Relaxed crystal structures

CsMgBr3 (P63/mmc), relaxed in r2SCAN:
{"group": "P6_3/mmc", "cell": {"a": 7.671, "c": 6.513}, "sites": [["Cs", "2d", "1/3", "2/3", 0.75], ["Mg", "2a", 0, 0, 0], ["Br", "6h", 0.1593, 0.3186, 0.25]]}

CsMgBr3 (P63/mmc), relaxed in LDA:
{"group": "P6_3/mmc", "cell": {"a": 7.349, "c": 6.326}, "sites": [["Cs", "2d", "1/3", "2/3", 0.75], ["Mg", "2a", 0, 0, 0], ["Br", "6h", 0.1648, 0.3296, 0.25]]}

Cs3MgBr5 (I4/mcm), relaxed in r2SCAN:
{"group": "I4/mcm", "cell": {"a": 9.647, "c": 15.627}, "sites": [["Cs", "4a", 0, 0, 0.25], ["Cs", "8h", 0.6601, 0.1601, 0], ["Mg", "4b", 0, 0.5, 0.25], ["Br", "4c", 0, 0, 0], ["Br", "16l", 0.1452, 0.6452, 0.1545]]}

Cs2MgSe2 (Ibam), relaxed in r2SCAN:
{"group": "Ibam", "cell": {"a": 7.665, "b": 14.447, "c": 6.785}, "sites": [["Cs", "8j", 0.1591, 0.3511, 0], ["Mg", "4a", 0, 0, 0.25], ["Se", "8j", 0.1803, 0.0972, 0]]}

Cs2MgSnBr6 (Fm-3m), relaxed in r2SCAN:
{"group": "Fm-3m", "cell": {"a": 11.221}, "sites": [["Cs", "8c", 0.25, 0.25, 0.25], ["Mg", "4a", 0, 0, 0], ["Sn", "4b", 0.5, 0.5, 0.5], ["Br", "24e", 0.2384, 0, 0]]}

Cs3MgIBr4 (I4/mcm), relaxed in r2SCAN:
{"group": "I4/mcm", "cell": {"a": 9.934, "c": 15.565}, "sites": [["Cs", "4a", 0, 0, 0.25], ["Cs", "8h", 0.6567, 0.1567, 0], ["Mg", "4b", 0, 0.5, 0.25], ["I", "4c", 0, 0, 0], ["Br", "16l", 0.1419, 0.6419, 0.1542]]}

Cs2MgBr4 (Fd-3m), relaxed in r2SCAN:
{"group": "Fd-3m", "origin": 2, "cell": {"a": 13.464}, "sites": [["Cs", "16d", 0.5, 0.5, 0.5], ["Mg", "8a", 0.125, 0.125, 0.125], ["Br", "32e", 0.233, 0.233, 0.233]]}

CsBr (Fm-3m), no spin, relaxed in r2SCAN:
{"group": "Fm-3m", "cell": {"a": 7.314}, "sites": [["Cs", "4a", 0, 0, 0], ["Br", "4b", 0.5, 0.5, 0.5]]}

CsMg2InBr6 (P-6m2), relaxed in r2SCAN:
{"group": "P-6m2", "cell": {"a": 7.506, "c": 6.477}, "sites": [["Cs", "1c", "1/3", "2/3", 0], ["In", "1f", "2/3", "1/3", 0.5], ["Mg", "2g", 0, 0, 0.2493], ["Br", "3j", 0.8371, 0.1629, 0], ["Br", "3k", 0.1622, 0.8378, 0.5]]}
